Relaxed crystal structures

NiFe2SiO6 (Cmme), relaxed in r2SCAN+U:
{"group": "Cmme", "cell": {"a": 5.841, "b": 6.002, "c": 11.779}, "sites": [["Ni", "4g", 0, 0.25, 0.2371], ["Fe", "4c", 0, 0, 0], ["Fe", "4f", 0.25, 0.25, 0.5], ["Si", "4g", 0, 0.25, 0.7475], ["O", "4d", 0, 0, 0.5], ["O", "4e", 0.25, 0.25, 0], ["O", "8m", 0, 0.036, 0.8326], ["O", "8n", 0.2279, 0.25, 0.6684]]}

NiFe2SiO6 (Pnma), relaxed in r2SCAN+U:
{"group": "Pbnm", "cell": {"a": 4.693, "b": 10.323, "c": 8.728}, "sites": [["Fe", "8d", 0.9932, 0.6204, 0.4375], ["Ni", "4c", 0.9715, 0.9067, 0.25], ["Si", "4c", 0.4248, 0.7175, 0.25], ["O", "4c", 0.7688, 0.7183, 0.25], ["O", "4c", 0.2777, 0.5732, 0.25], ["O", "8d", 0.2716, 0.7852, 0.1003], ["O", "8d", 0.7237, 0.9673, 0.0843]]}

NiFe2SiO6 (P21/c), relaxed in r2SCAN+U:
{"group": "P2_1/n", "cell": {"a": 9.401, "b": 8.827, "c": 5.133, "beta": 100.74}, "sites": [["Ni", "4e", 0.0007, 0.9094, 0.251], ["Fe", "4e", 0.0042, 0.2647, 0.2625], ["Si", "4e", 0.3105, 0.0941, 0.1971], ["Fe", "4e", 0.3069, 0.9109, 0.695], ["O", "4e", 0.1313, 0.097, 0.1318], ["O", "4e", 0.1074, 0.9095, 0.6353], ["O", "4e", 0.3873, 0.2312, 0.381], ["O", "4e", 0.3835, 0.7511, 0.8904], ["O", "4e", 0.3652, 0.0877, 0.9095], ["O", "4e", 0.3632, 0.9344, 0.3536]]}

NiFe2SiO6 (C2/m), relaxed in r2SCAN+U:
{"group": "C2/m", "cell": {"a": 10.019, "b": 5.912, "c": 13.656, "beta": 90.14}, "sites": [["Ni", "2b", 0, 0.5, 0], ["Fe", "4e", 0.25, 0.25, 0], ["Si", "4i", -0.0015, 0, 0.1135], ["Si", "4i", 0.668, 0, 0.2096], ["Ni", "4i", 0.1658, 0, 0.3206], ["Fe", "8j", 0.9146, 0.2531, 0.321], ["Fe", "4i", 0.6637, 0, 0.4549], ["Ni", "2c", 0, 0, 0.5], ["O", "4i", 0.1575, 0, 0.0797], ["O", "8j", 0.92, 0.2297, 0.0784], ["O", "4i", -0.0028, 0, 0.2359], ["O", "4i", 0.6686, 0, 0.0857], ["O", "4i", 0.5122, 0, 0.2465], ["O", "8j", 0.7444, 0.2268, 0.2468], ["O", "4i", 0.8419, 0, 0.4078], ["O", "8j", 0.5759, 0.2604, 0.409], ["O", "4i", 0.664, 0, 0.5965]]}

NiFe2SiO6 (P-1), relaxed in r2SCAN+U:
{"group": "P-1", "cell": {"a": 6.354, "b": 6.099, "c": 5.707, "alpha": 89.9, "beta": 101.92, "gamma": 75.61}, "sites": [["Si", "2i", 0.1816, 0.9501, 0.7929], ["Fe", "2i", 0.1631, 0.4571, 0.7924], ["Ni", "2i", 0.6833, 0.8356, 0.6796], ["Fe", "2i", 0.6782, 0.3273, 0.6849], ["O", "2i", 0.3178, 0.9122, 0.072], ["O", "2i", 0.2954, 0.4331, 0.1072], ["O", "2i", 0.339, 0.9108, 0.591], ["O", "2i", 0.3461, 0.4144, 0.5708], ["O", "2i", 0.0228, 0.2114, 0.747], ["O", "2i", 0.0237, 0.7726, 0.7444]]}

NiFe2SiO6 (P-3), relaxed in r2SCAN+U:
{"group": "P-3", "cell": {"a": 5.045, "c": 31.49}, "sites": [["O", "1a", 0, 0, 0], ["O", "2d", "1/3", "2/3", 0.0006], ["Ni", "6g", 0.3281, 0.0035, 0.039], ["O", "6g", 0.3605, 0.3527, 0.0772], ["Fe", "2d", "1/3", "2/3", 0.1115], ["Fe", "2d", "2/3", "1/3", 0.1214], ["O", "6g", 0.0214, 0.3594, 0.1528], ["Fe", "2c", 0, 0, 0.1786], ["Fe", "2d", "1/3", "2/3", 0.2001], ["O", "6g", 0.311, 0.3031, 0.2256], ["Fe", "2d", "2/3", "1/3", 0.2567], ["Fe", "2c", 0, 0, 0.2698], ["O", "6g", 0.0198, 0.3636, 0.2961], ["Si", "2d", "1/3", "2/3", 0.3132], ["O", "2d", "1/3", "2/3", 0.364], ["Si", "2d", "1/3", "2/3", 0.415], ["O", "6g", 0.2518, 0.3333, 0.432], ["Si", "2c", 0, 0, 0.4491], ["O", "1b", 0, 0, 0.5]]}

NiFe2SiO6 (Pna21), relaxed in r2SCAN+U:
{"group": "Pna2_1", "cell": {"a": 5.042, "b": 8.796, "c": 9.363}, "sites": [["Fe", "4a", 0.1995, 0.1534, 0.5807], ["Fe", "4a", 0.6915, 0.0133, 0.78], ["Si", "4a", 0.1259, 0.1612, 1.0005], ["Ni", "4a", 0.7875, 0.1598, 0.3041], ["O", "4a", 0.936, 0.3366, 0.4143], ["O", "4a", 0.4968, 0.5079, 0.4313], ["O", "4a", 0.6358, 0.9948, 0.1904], ["O", "4a", 0.1265, 0.1591, 0.1746], ["O", "4a", 0.8498, 0.1671, 0.6689], ["O", "4a", 0.4329, 0.1962, 0.949]]}

NiFe2SiO6 (P21/c), relaxed in r2SCAN+U:
{"group": "P2_1/c", "cell": {"a": 9.856, "b": 8.875, "c": 5.296, "beta": 107.63}, "sites": [["Ni", "4e", 0.2431, 0.6567, 0.2005], ["Fe", "4e", 0.2681, 0.0002, 0.2027], ["Si", "4e", 0.043, 0.3398, 0.3001], ["Fe", "4e", 0.5626, 0.8388, 0.2047], ["O", "4e", 0.87, 0.3422, 0.1955], ["O", "4e", 0.1211, 0.5011, 0.3381], ["O", "4e", 0.0984, 0.2672, 0.5999], ["O", "4e", 0.3618, 0.8319, 0.0974], ["O", "4e", 0.6543, 0.9889, 0.4263], ["O", "4e", 0.6187, 0.6556, 0.3925]]}

NiFe2SiO6 (P-1), relaxed in r2SCAN+U:
{"group": "P-1", "cell": {"a": 6.367, "b": 6.105, "c": 6.452, "alpha": 62.03, "beta": 107.49, "gamma": 103.91}, "sites": [["Si", "2i", 0.1804, 0.6515, 0.7918], ["Fe", "2i", 0.1635, 0.1454, 0.7893], ["Ni", "2i", 0.6802, 0.8259, 0.6783], ["Fe", "2i", 0.6813, 0.3338, 0.6882], ["O", "2i", 0.3182, 0.5501, 0.0701], ["O", "2i", 0.2943, 0.0114, 0.1083], ["O", "2i", 0.3332, 0.7865, 0.5885], ["O", "2i", 0.3509, 0.307, 0.5711], ["O", "2i", 0.0227, 0.8537, 0.7438], ["O", "2i", 0.0221, 0.4146, 0.7452]]}

NiFe2SiO6 (P-1), relaxed in r2SCAN+U:
{"group": "P-1", "cell": {"a": 6.468, "b": 6.433, "c": 5.126, "alpha": 97.65, "beta": 97.58, "gamma": 86.17}, "sites": [["Ni", "2i", 0.0832, 0.9045, 0.2474], ["Fe", "2i", 0.7391, 0.2707, 0.2467], ["Si", "2i", 0.2207, 0.3965, 0.1984], ["Fe", "2i", 0.4036, 0.2088, 0.6977], ["O", "2i", 0.0411, 0.2205, 0.1403], ["O", "2i", 0.2035, 0.0088, 0.623], ["O", "2i", 0.1523, 0.6091, 0.3783], ["O", "2i", 0.6437, 0.1418, 0.8985], ["O", "2i", 0.278, 0.4425, 0.9074], ["O", "2i", 0.4355, 0.296, 0.3579]]}

NiFe2SiO6 (P-1), relaxed in HSE06:
{"group": "P-1", "cell": {"a": 6.371, "b": 6.086, "c": 6.444, "alpha": 62.03, "beta": 107.45, "gamma": 103.84}, "sites": [["Si", "2i", 0.18, 0.6517, 0.7917], ["Fe", "2i", 0.1655, 0.1459, 0.7905], ["Ni", "2i", 0.6808, 0.8264, 0.6777], ["Fe", "2i", 0.6812, 0.3338, 0.6886], ["O", "2i", 0.3159, 0.5497, 0.0707], ["O", "2i", 0.2934, 0.0101, 0.1086], ["O", "2i", 0.3337, 0.786, 0.5893], ["O", "2i", 0.3517, 0.3074, 0.5725], ["O", "2i", 0.0239, 0.8558, 0.7435], ["O", "2i", 0.0226, 0.4142, 0.7452]]}

NiFe2SiO6 (P21/c), relaxed in HSE06:
{"group": "P2_1/c", "cell": {"a": 9.845, "b": 8.905, "c": 5.292, "beta": 107.85}, "sites": [["Ni", "4e", 0.2434, 0.6559, 0.201], ["Fe", "4e", 0.2707, -0.0011, 0.2031], ["Si", "4e", 0.042, 0.3397, 0.3016], ["Fe", "4e", 0.5646, 0.8382, 0.205], ["O", "4e", 0.8685, 0.3423, 0.1948], ["O", "4e", 0.1219, 0.4997, 0.3431], ["O", "4e", 0.0967, 0.2648, 0.5988], ["O", "4e", 0.3637, 0.8327, 0.0987], ["O", "4e", 0.6548, 0.9876, 0.4265], ["O", "4e", 0.6191, 0.6561, 0.3925]]}

NiFe2SiO6 (P2/c), relaxed in r2SCAN+U:
{"group": "P2/n", "cell": {"a": 9.437, "b": 8.719, "c": 5.165, "beta": 100.16}, "sites": [["Fe", "2f", 0.75, 0.6623, 0.25], ["Ni", "2f", 0.75, 0.0187, 0.25], ["Ni", "2e", 0.25, 0.1515, 0.25], ["Fe", "2e", 0.25, 0.5194, 0.25], ["Si", "4g", 0.0579, 0.845, 0.2016], ["Fe", "4g", 0.0573, 0.6636, 0.7002], ["O", "4g", 0.8787, 0.8387, 0.1413], ["O", "4g", 0.8584, 0.66, 0.6182], ["O", "4g", 0.1291, 0.9865, 0.377], ["O", "4g", 0.1404, 0.501, 0.8914], ["O", "4g", 0.1116, 0.8348, 0.9156], ["O", "4g", 0.1129, 0.6829, 0.3613]]}

NiFe2SiO6 (Pbca), relaxed in r2SCAN+U:
{"group": "Pbca", "cell": {"a": 18.812, "b": 8.857, "c": 5.291}, "sites": [["Ni", "8c", 0.3719, 0.657, 0.8455], ["Fe", "8c", 0.3832, 0.4987, 0.3311], ["Si", "8c", 0.2714, 0.3411, 0.0316], ["Fe", "8c", 0.4691, 0.3389, 0.8276], ["O", "8c", 0.1851, 0.3438, 0.0176], ["O", "8c", 0.3101, 0.5031, 0.0465], ["O", "8c", 0.2991, 0.2386, 0.7953], ["O", "8c", 0.5694, 0.3323, 0.8238], ["O", "8c", 0.4229, 0.4886, 0.6577], ["O", "8c", 0.4408, 0.1551, 0.6717]]}

NiFe2SiO6 (C2/m), relaxed in r2SCAN+U:
{"group": "C2/m", "cell": {"a": 8.198, "b": 16.966, "c": 5.865, "beta": 90.24}, "sites": [["Ni", "2a", 0, 0, 0], ["Ni", "2c", 0, 0, 0.5], ["Ni", "4g", 0, 0.3239, 0], ["Fe", "4h", 0, 0.3215, 0.5], ["Fe", "4i", 0.3763, 0, 0.2541], ["Fe", "8j", 0.2444, 0.0915, 0.7541], ["Si", "8j", 0.1358, 0.1651, 0.2488], ["O", "4i", 0.2445, 0, 0.523], ["O", "4i", 0.2462, 0, 0.9815], ["O", "8j", 0.0078, 0.0878, 0.2507], ["O", "8j", 0.0137, 0.4093, 0.255], ["O", "8j", 0.0272, 0.245, 0.2555], ["O", "8j", 0.2476, 0.1611, 0.0213], ["O", "8j", 0.2471, 0.3395, 0.5242]]}

NiFe2SiO6 (Cmcm), relaxed in r2SCAN+U:
{"group": "Cmcm", "cell": {"a": 16.84, "b": 8.146, "c": 5.942}, "sites": [["Ni", "8g", 0.0905, 0.2431, 0.25], ["Fe", "4a", 0, 0, 0], ["Fe", "4c", 0, 0.6266, 0.25], ["Fe", "8e", 0.3246, 0, 0], ["Si", "8g", 0.1663, 0.8578, 0.25], ["O", "8f", 0, 0.2381, 0.0125], ["O", "8g", 0.0865, 0.9865, 0.25], ["O", "8g", 0.0917, 0.4903, 0.25], ["O", "8g", 0.2455, 0.974, 0.25], ["O", "16h", 0.1632, 0.2543, 0.5251]]}

NiFe2SiO6 (C2/m), relaxed in HSE06:
{"group": "C2/m", "cell": {"a": 8.186, "b": 16.944, "c": 5.85, "beta": 90.22}, "sites": [["Ni", "2a", 0, 0, 0], ["Ni", "2c", 0, 0, 0.5], ["Ni", "4g", 0, 0.3241, 0], ["Fe", "4h", 0, 0.3216, 0.5], ["Fe", "4i", 0.3762, 0, 0.2546], ["Fe", "8j", 0.2452, 0.0912, 0.7544], ["Si", "8j", 0.1358, 0.1649, 0.2491], ["O", "4i", 0.2447, 0, 0.5228], ["O", "4i", 0.2465, 0, 0.9823], ["O", "8j", 0.0069, 0.088, 0.2508], ["O", "8j", 0.0137, 0.4097, 0.2553], ["O", "8j", 0.0287, 0.2454, 0.2564], ["O", "8j", 0.2474, 0.1606, 0.021], ["O", "8j", 0.2466, 0.3401, 0.5242]]}
